Relaxed structures: amorphous Sb20Si16Se64

A learned potential made each cell by melting and quenching, and DFT then relaxed it at 0 K.

A cell of the glass, with its volume free (20 Sb, 64 Se and 16 Si atoms), relaxed in r2SCAN+rVV10:
100
Lattice="14.565 0 0 0 14.565 0 0 0 14.565" pbc="T T T"
Sb 8.884 9.98 0.124
Se 3.278 10.928 0.198
Sb 10.007 1.71 0.289
Se 2.663 7.231 0.512
Si 1.123 11.529 0.649
Se 14.284 2.799 0.683
Sb 13.501 14.316 0.657
Se 14.215 9.838 1.123
Se 7.667 14.055 1.316
Se 4.899 1.658 1.473
Sb 13.384 5.148 1.456
Si 3.418 9.107 1.611
Sb 3.073 3.51 1.821
Se 11.817 12.665 1.879
Si 9.742 4.674 2.027
Sb 6.469 5.619 2.272
Se 5.576 8.742 2.256
Se 7.974 3.395 2.563
Si 13.595 11.483 2.616
Se 0.944 12.761 2.594
Se 11.358 1.58 2.667
Se 9.418 6.864 2.706
Se 9.207 10.526 2.659
Sb 6.934 11.911 2.724
Se 0.763 5.558 3.142
Se 11.626 3.861 3.255
Se 11.65 7.35 3.433
Si 4.189 0.927 3.512
Se 2.203 9.302 3.504
Se 2.078 1.874 3.578
Se 4.475 4.853 3.651
Se 4.139 13.237 3.718
Sb 4.302 8.166 4.58
Se 13.351 10.498 4.666
Se 7.811 12.886 4.927
Se 5.494 1.595 5.27
Sb 14.434 4.308 5.269
Se 14.121 14.287 5.255
Sb 11.224 6.557 5.931
Se 5.065 10.261 5.934
Si 14.224 12.164 6.049
Sb 5.537 13.676 6.012
Se 6.787 6.727 6.11
Se 10.558 14.303 6.075
Se 2.181 4.018 6.443
Se 13.757 6.524 6.448
Sb 10.721 11.152 6.401
Se 1.781 11.573 6.637
Sb 7.275 9.232 6.891
Se 12.185 2.928 7.293
Se 10.609 8.603 7.382
Sb 12.715 0.314 7.502
Se 3.171 7.683 7.514
Si 5.313 6.845 7.878
Se 12.813 11.872 7.86
Si 9.34 14.028 7.992
Se 7.349 0.445 8.052
Se 8.579 3.628 8.065
Si 2.629 5.525 8.084
Se 9.278 11.784 8.54
Se 4.749 4.751 8.589
Se 14.549 8.809 8.602
Si 10.528 2.762 8.866
Sb 1.137 11.151 9.117
Se 6.382 8.337 9.205
Se 0.94 5.384 9.649
Sb 9.218 5.679 9.601
Se 10.554 0.546 9.658
Se 3.551 10.872 10.01
Se 4.632 0.062 10.066
Se 1.081 14.027 10.248
Sb 1.816 1.943 10.427
Sb 6.889 13.485 10.594
Se 10.991 4.043 10.66
Si 13.746 8.778 10.71
Se 12.297 7.076 11.161
Se 13.949 2.381 11.321
Se 7.34 5.2 11.317
Se 8.99 8.83 11.361
Se 12.426 10.549 11.368
Sb 3.193 13.023 11.502
Si 1.574 6.456 11.597
Se 3.749 5.896 11.713
Se 1.04 8.643 12.079
Si 11.142 8.802 12.128
Se 7.886 0.588 12.39
Se 2.556 2.258 12.935
Se 6.07 12.077 12.879
Sb 7.911 7.05 13.043
Si 0.493 3.187 13.117
Se 0.298 5.463 13.222
Se 5.728 8.542 13.151
Se 11.751 0.541 13.387
Se 9.743 12.121 13.496
Se 0.313 12.783 13.511
Si 4.432 6.78 13.712
Si 7.778 13.301 13.73
Se 5.662 4.952 14.436
Se 11.105 8.613 14.398
Se 10.477 4.368 14.467

A cell of the glass, with its volume free (20 Sb, 64 Se and 16 Si atoms), relaxed in r2SCAN+rVV10:
100
Lattice="14.4416 0 0 0 14.4416 0 0 0 14.4416" pbc="T T T"
Si 13.269 13.85 0.004
Se 13.22 1.733 0.09
Se 1.007 13.162 0.182
Se 3.972 4.872 1.097
Se 9.839 4.548 1.158
Se 13.42 9.637 1.182
Se 7.06 12.972 1.594
Si 10.729 6.635 1.677
Sb 7.648 10.377 1.651
Sb 10.459 0.778 1.844
Se 12.033 13.066 1.766
Sb 3.888 11.526 2.032
Se 12.898 6.05 2.166
Si 13.803 1.995 2.322
Se 5.259 9.418 2.547
Se 0.861 3.673 2.809
Si 13.899 8.026 2.798
Sb 5.648 5.787 2.924
Se 1.704 7.9 2.952
Se 9.517 7.89 3.045
Se 4.065 1.502 3.066
Se 0.544 0.253 3.224
Se 11.853 2.373 3.404
Se 7.082 3.633 3.35
Se 2.008 11.716 3.727
Si 7.866 12.959 3.733
Si 1.978 1.93 3.815
Se 8.894 10.998 3.999
Se 9.188 0.336 4.107
Si 5.19 3.002 4.439
Se 5.683 12.897 4.546
Se 3.948 4.886 4.737
Se 12.819 8.824 4.691
Sb 1.552 9.609 5.177
Se 6.781 7.588 5.377
Sb 9.221 6.699 5.708
Se 0.916 6.159 5.858
Se 3.968 9.009 5.914
Se 1.811 1.926 6.133
Se 5.815 2.008 6.381
Si 13.451 7.295 6.356
Sb 14.06 3.987 6.505
Sb 13.463 14.366 6.56
Se 11.918 5.654 6.727
Se 11.678 12.424 6.67
Se 10.112 8.954 6.818
Se 5.485 12.57 6.961
Se 11.461 1.624 7.052
Se 8.271 14.223 7.14
Se 1.647 11.844 7.154
Si 6.563 7.136 7.596
Si 10.467 14.096 7.636
Sb 3.802 2.677 7.823
Sb 3.988 10.484 7.986
Sb 7.851 11.754 7.983
Se 8.333 5.914 8.234
Se 13.655 8.48 8.311
Se 4.619 6.163 8.366
Se 6.495 9.144 8.706
Se 14.327 0.128 8.98
Se 0.311 3.956 9.015
Sb 11.122 7.959 8.979
Se 3.879 0.441 9.094
Se 9.143 2.692 9.152
Sb 0.103 12.041 9.307
Se 10.538 13.594 9.857
Sb 12.373 4.353 10.01
Se 6.948 2.684 10.1
Se 10.652 10.321 10.174
Se 6.697 12.347 10.247
Si 10.223 1.265 10.635
Sb 5.581 6.93 10.656
Se 2.158 12.186 10.929
Se 12.234 2.108 11.245
Se 3.736 8.703 11.191
Sb 3.915 1.542 11.474
Sb 0.8 6.834 11.518
Sb 7.643 10.353 11.669
Se 9.18 4.903 11.823
Se 4.196 5.039 11.946
Se 1.35 1.411 11.963
Se 14.315 9.297 11.984
Si 7.916 2.994 12.151
Se 13.238 5.38 12.232
Se 12.554 13.244 12.363
Se 9.032 1.059 12.576
Si 1.952 13.751 12.581
Sb 11.436 10.787 12.674
Se 4.199 13.922 13.03
Se 9.133 11.842 13.211
Se 5.871 10.696 13.609
Si 5.434 4.922 13.845
Sb 4.26 8.577 13.754
Si 9.05 5.808 13.888
Se 6.584 2.943 13.987
Se 10.43 7.609 14.01
Se 1.431 6.894 14.1
Si 0.593 9.003 14.125
Se 6.913 6.679 14.213
Se 2.479 10.421 14.233

A cell of the glass, with its volume free (20 Sb, 64 Se and 16 Si atoms), relaxed in r2SCAN+rVV10:
100
Lattice="14.6145 0 0 0 14.6145 0 0 0 14.6145" pbc="T T T"
Se 12.006 1.975 0.205
Se 5.174 7.673 0.388
Se 1.1 1.759 0.537
Se 2.867 4.702 0.637
Sb 4.863 11.555 0.635
Si 13.787 0.64 0.863
Se 3.644 13.845 0.879
Se 10.787 7.763 1.283
Sb 9.729 10.173 1.361
Si 1.626 9.731 1.535
Se 7.069 12.855 1.571
Se 8.121 4.703 1.742
Si 3.848 6.437 1.684
Se 14.012 10.03 1.759
Se 5.297 2.287 2.17
Se 1.899 7.532 2.278
Si 11.402 1.716 2.393
Se 9.226 1.042 2.576
Se 2.658 11.23 2.935
Se 13.104 0.353 3.06
Si 6.315 4.104 3.072
Si 9.036 3.234 3.255
Sb 13.635 8.126 3.54
Se 11.249 3.661 3.639
Se 4.969 5.924 3.637
Si 6.799 12.178 3.68
Se 5.978 10.051 3.768
Se 8.33 7.885 3.934
Se 2.232 0.103 4.142
Se 11.722 9.402 4.72
Se 8.849 11.944 4.736
Sb 3.277 9.479 4.796
Se 7.504 3.492 4.943
Se 5.908 13.893 4.912
Sb 1.842 4.645 5.119
Sb 10.558 7.149 5.197
Se 0.501 9.445 5.325
Se 3.881 3.1 5.693
Se 13.359 5.97 5.922
Si 2.295 1.478 5.951
Sb 1.548 12.955 5.981
Sb 11.162 13.841 5.996
Sb 7.572 8.952 6.159
Si 7.685 13.321 6.206
Se 0.416 2.786 6.258
Se 3.55 11.345 6.546
Se 5.375 7.823 6.837
Se 8.996 0.415 6.979
Se 2.389 6.296 7.065
Sb 0.118 7.625 7.288
Se 9.507 7.61 7.452
Se 11.111 11.692 7.475
Se 13.07 0.079 7.573
Se 2.545 0.034 7.695
Se 6.942 12.105 7.955
Se 0.145 11.526 8.406
Se 6.188 4.195 8.578
Se 9.919 4.414 8.636
Si 12.831 12.69 8.632
Sb 5.189 6.522 9.279
Se 3.049 3.039 9.454
Se 12.699 9.168 9.714
Sb 8.696 13.033 9.665
Si 7.979 4.883 9.773
Sb 0.47 3.178 9.908
Sb 3.832 10.314 9.934
Se 10.751 1.17 10.13
Se 12.863 5.784 10.093
Se 7.549 7.072 10.225
Se 1.866 8.603 10.201
Se 6.828 0.138 10.43
Se 0.332 0.628 10.556
Si 10.372 3.338 10.599
Se 8.277 10.632 10.75
Sb 0.246 10.604 10.883
Se 12.222 12.613 10.86
Se 2.594 12.229 11.06
Si 12.372 7.645 11.295
Si 3.229 3.755 11.596
Se 8.438 3.782 11.747
Se 12.252 4.15 11.691
Sb 12.67 0.401 11.774
Se 5.177 9.122 11.863
Se 4.716 5.433 11.975
Se 1.12 4.302 12.188
Se 10.309 7.589 12.25
Si 7.957 11.408 12.822
Se 5.79 12.367 12.805
Se 4.098 1.987 12.863
Sb 7.065 0.104 12.967
Sb 3.313 7.786 13.078
Se 13.665 7.916 13.192
Se 9.256 13.253 13.212
Sb 1.877 14.376 13.649
Si 11.579 8.525 13.903
Se 2.276 10.282 14.063
Se 11.409 10.793 14.073
Se 7.839 9.619 14.238
Se 14.116 13.287 14.391
Sb 5.183 3.689 14.536

A cell of the glass, with its volume free (20 Sb, 64 Se and 16 Si atoms), relaxed in r2SCAN+rVV10:
100
Lattice="14.3972 0 0 0 14.3972 0 0 0 14.3972" pbc="T T T"
Se 11.566 13.25 0.23
Si 7.194 7.579 0.267
Sb 13.821 0.279 0.46
Se 4.991 3.716 0.475
Se 11.906 9.342 0.526
Se 9.931 3.664 0.767
Se 0.52 11.683 0.892
Si 12.179 3.648 1.127
Sb 3.084 2.093 1.228
Se 3.988 10.78 1.327
Se 12.82 5.819 1.384
Se 7.118 13.157 1.48
Se 9.046 7.839 1.597
Se 5.538 7.168 1.775
Se 1.524 7.759 2.119
Sb 0.858 5.255 2.181
Sb 6.469 10.689 2.307
Se 10.313 0.311 3.107
Se 12.799 2.61 3.085
Se 7.538 2.786 3.147
Se 4.483 0.844 3.195
Sb 7.569 6.3 3.205
Se 12.49 11.374 3.347
Si 0.283 11.939 3.257
Si 8.512 13.319 3.275
Se 9.079 11.166 3.678
Se 0.639 14.188 3.708
Se 11.157 3.961 4.225
Se 4.43 4.766 4.322
Se 1.878 10.817 4.295
Sb 0.988 7.935 4.638
Se 5.255 11.133 4.622
Se 0.574 5.287 4.74
Sb 9.296 1.952 4.856
Sb 5.621 2.483 4.947
Se 11.214 8.21 4.937
Se 7.33 8.099 5.074
Sb 2.836 13.808 5.114
Se 7.346 14.03 5.162
Se 3.548 7.936 5.601
Sb 11.438 10.741 5.674
Sb 7.371 11.521 6.036
Si 9.335 7.662 6.12
Si 4.14 5.872 6.291
Se 13.95 2.433 6.471
Se 9.409 5.433 6.478
Se 3.288 1.53 6.572
Sb 12.188 4.573 6.677
Se 11.731 13.837 6.949
Se 13.479 10.385 7.226
Se 5.994 6.019 7.645
Se 1.242 13.318 7.61
Si 12.471 1.423 7.849
Se 2.819 4.607 7.896
Se 0.517 7.56 7.865
Sb 2.095 9.7 7.941
Se 9.016 9.015 7.952
Se 10.775 2.911 8.111
Se 5.695 12.162 8.218
Se 8.442 0.325 8.39
Sb 13.295 12.641 8.644
Sb 1.512 1.27 8.723
Se 5.742 2.524 8.958
Se 11.888 7.239 8.991
Si 4.865 4.63 9.067
Se 4.099 8.618 9.349
Si 7.373 12.953 9.408
Sb 1.663 6.351 9.771
Sb 9.47 7.089 9.795
Se 13.345 0.949 9.884
Se 14.177 4.487 9.99
Se 7.596 3.307 10.329
Se 1.187 10.42 10.292
Se 8.944 11.552 10.293
Se 3.18 0.012 10.476
Si 8.348 1.169 10.486
Si 12.568 5.911 10.716
Si 3.172 9.732 11.113
Se 4.657 5.367 11.196
Se 10.791 4.674 11.446
Se 6.702 14.118 11.393
Se 10.091 0.881 11.889
Se 9.9 8.617 11.98
Se 4.361 11.49 11.978
Se 12.851 11.022 12.073
Se 13.56 7.233 12.315
Si 2.28 0.614 12.442
Sb 4.708 2.948 12.388
Sb 8.973 12.982 12.496
Se 0.291 13.951 12.518
Se 2.08 2.902 12.624
Si 12.059 8.959 12.653
Se 3.05 8.425 13
Se 7.616 5.829 13.231
Se 6.786 9.462 13.411
Si 4.555 10.005 13.713
Se 13.182 2.591 13.776
Sb 10.17 5.909 13.812
Se 3.717 0.017 14.142
Si 12.824 11.351 14.355

A cell of the glass, with its volume free (20 Sb, 64 Se and 16 Si atoms), relaxed in r2SCAN+rVV10:
100
Lattice="14.5885 0 0 0 14.5885 0 0 0 14.5885" pbc="T T T"
Si 4.078 13.918 0.269
Se 7.009 10.534 0.481
Se 7.76 6.672 0.57
Si 5.583 5.882 0.771
Se 13.201 13.19 0.773
Si 13.305 6.944 0.965
Se 14.165 9.068 1.248
Se 4.133 7.469 1.421
Sb 10.675 13.025 1.417
Sb 13.777 1.026 1.698
Se 10.448 10.466 1.724
Se 11.33 1.924 1.806
Se 1.8 3.504 1.9
Sb 8.126 3.84 1.886
Se 5.513 3.96 1.995
Se 8.016 1.247 2.442
Se 4.637 13.889 2.479
Sb 1.287 5.934 2.671
Se 13.208 5.716 2.843
Sb 2.314 13.052 3.249
Si 9.972 1.435 3.602
Se 2.807 10.578 3.677
Se 9.474 7.318 3.779
Sb 4.393 7.827 4.106
Se 6.358 9.536 4.125
Sb 2.73 2.883 4.278
Sb 7.866 13.118 4.408
Se 10.312 14.055 4.688
Se 10.246 3.286 4.911
Se 0.241 8.481 4.933
Se 6.114 6.093 5.039
Si 7.597 7.835 4.986
Se 2.273 5.297 5.077
Se 0.386 2.118 5.182
Se 11.524 10.1 5.441
Se 6.485 0.403 5.563
Si 10.393 8.141 5.708
Se 2.805 13.867 5.674
Se 13.496 13.48 5.786
Sb 1.349 10.547 6.024
Si 0.747 0.097 6.221
Si 13.129 8.775 6.414
Sb 8.27 3.031 6.657
Se 11.961 6.845 6.728
Se 8.162 12.11 6.803
Se 8.532 8.368 6.984
Se 3.479 9.285 7.023
Si 7.557 14.241 7.449
Se 4.564 3.047 7.584
Se 9.256 1.052 8.002
Se 12.637 3.093 7.994
Sb 5.007 12.101 8.039
Sb 4.023 5.693 8.065
Se 14.117 9.744 8.213
Sb 0.64 3.517 8.335
Se 0.459 6.158 8.259
Se 9.401 4.64 8.41
Sb 12.853 14.2 8.421
Se 0.851 0.175 8.507
Se 12.114 11.531 8.806
Se 6.244 6.582 9.12
Se 6.331 10.11 9.063
Se 2.975 8.395 9.159
Se 6.181 14.155 9.204
Si 7.614 4.94 9.818
Se 10.086 12.87 9.754
Si 4.503 2.975 9.852
Se 3.357 11.872 10.102
Si 12.496 3.614 10.232
Si 4.433 9.887 10.263
Se 3.226 4.791 10.379
Se 6.685 2.997 10.636
Se 12.12 5.802 10.784
Se 3.504 1.2 10.856
Se 0.059 3.175 10.905
Sb 0.063 6.264 10.859
Se 10.836 2.407 11.2
Se 13.493 14.033 11.366
Se 8.73 6.037 11.525
Sb 11.735 11.999 11.456
Se 14.16 8.864 11.719
Se 6.727 12.141 11.987
Se 4.747 8.95 12.332
Se 9.491 9.549 12.405
Sb 11.982 0.921 12.979
Se 5.287 5.341 13.15
Sb 3.69 2.173 13.308
Si 7.588 5.254 13.322
Si 8.336 11.259 13.336
Si 5.474 10.886 13.398
Se 9.669 13.136 13.545
Sb 1.108 8.489 13.749
Se 5.696 0.613 13.926
Se 13.825 2.385 14.047
Se 8.425 3.247 13.956
Se 3.515 11.833 14.036
Sb 11.592 9.645 14.099
Se 0.375 5.977 14.227
Se 2.104 0.38 14.399
Se 11.284 7.102 14.551

A cell of the glass, with its volume free (20 Sb, 64 Se and 16 Si atoms), relaxed in r2SCAN+rVV10:
100
Lattice="14.6018 0 0 0 14.6018 0 0 0 14.6018" pbc="T T T"
Se 11.657 13.355 0.146
Se 5.259 7.003 0.165
Sb 2.448 7.017 0.515
Sb 4.552 9.954 0.684
Se 8.042 13.15 0.7
Si 8.514 10.874 0.816
Sb 4.626 0.172 0.86
Se 14.424 6.685 1.065
Se 10.7 10.316 1.136
Se 0.799 12.501 1.206
Sb 0.438 9.896 1.289
Se 9.909 1.649 1.437
Se 8.729 6.943 1.387
Si 9.976 13.887 1.62
Se 6.641 3.986 1.967
Se 2.607 1.123 2.09
Si 5.225 5.823 2.13
Se 4.483 12.459 2.151
Se 3.061 5.127 2.277
Sb 10.812 8.041 2.512
Se 7.105 10.26 2.533
Se 13.549 0.917 2.553
Se 2.353 8.748 2.614
Sb 13.002 12.881 2.87
Si 7.712 8.079 3.056
Se 12.297 4.318 3.174
Sb 2.246 13.391 3.31
Se 13.621 9.759 3.642
Sb 11.475 1.872 3.739
Se 10.36 13.407 3.764
Se 6.501 0.908 3.886
Se 5.803 7.169 3.919
Si 6.51 3.225 4.127
Se 9.343 8.342 4.627
Se 1.03 2.967 4.665
Se 2.602 10.678 5.015
Se 4.681 4.057 5.164
Sb 13.92 4.815 5.169
Se 14.222 13.343 5.207
Se 8.285 3.832 5.415
Si 5.351 0.144 5.727
Se 5.894 12.533 5.71
Se 3.106 0.255 5.812
Sb 0.069 10.837 5.761
Se 12.167 8.395 6.717
Sb 2.345 2.784 6.917
Se 12.344 3.576 6.895
Sb 3.744 11.926 7.049
Sb 6.392 4.246 7.253
Se 10.788 12.106 7.259
Se 6.505 6.841 7.489
Se 5.769 1.03 7.796
Se 5.02 9.743 7.752
Sb 8.347 0.888 7.895
Se 0.528 1.3 8.091
Se 0.985 4.932 8.157
Si 14.09 3.268 8.395
Sb 12.644 6.504 8.446
Sb 11.847 10.126 8.675
Se 11.811 0.53 8.783
Se 10.178 5.963 9.103
Se 0.099 12.501 9.063
Si 10.578 13.236 9.212
Se 1.604 8.992 9.405
Se 8.582 3.006 9.455
Se 9.475 9.497 9.637
Si 3.864 9.555 9.664
Se 8.411 13.663 9.735
Sb 6.759 6.661 10.051
Se 5.217 4.512 10.302
Si 1.322 11.035 10.364
Se 13.13 3.482 10.501
Si 10.461 7.693 10.584
Se 12.75 7.943 10.698
Se 3.503 11.613 10.66
Si 12.263 1.381 10.862
Si 6.895 3.142 11.049
Se 2.397 2.463 11.136
Se 4.972 8.249 11.139
Se 11.386 12.188 11.105
Si 13.598 12.778 11.058
Se 6.062 1.037 11.439
Se 13.996 0.258 11.932
Se 10.478 1.442 12.245
Sb 10.204 4.646 12.204
Se 0.102 11.229 12.304
Si 4.037 1.479 12.394
Se 2.254 5.902 12.634
Se 9.709 7.236 12.641
Se 7.756 4.072 12.958
Si 2.267 3.684 13.083
Se 3.342 14.099 13.243
Se 7.809 10.001 13.435
Se 5.838 11.292 13.38
Sb 13.794 5.334 13.548
Se 2.487 9.384 13.664
Se 4.258 3.057 14.046
Sb 12.11 1.372 14.434
Se 0.473 3.193 14.397
Se 11.442 4.493 14.558
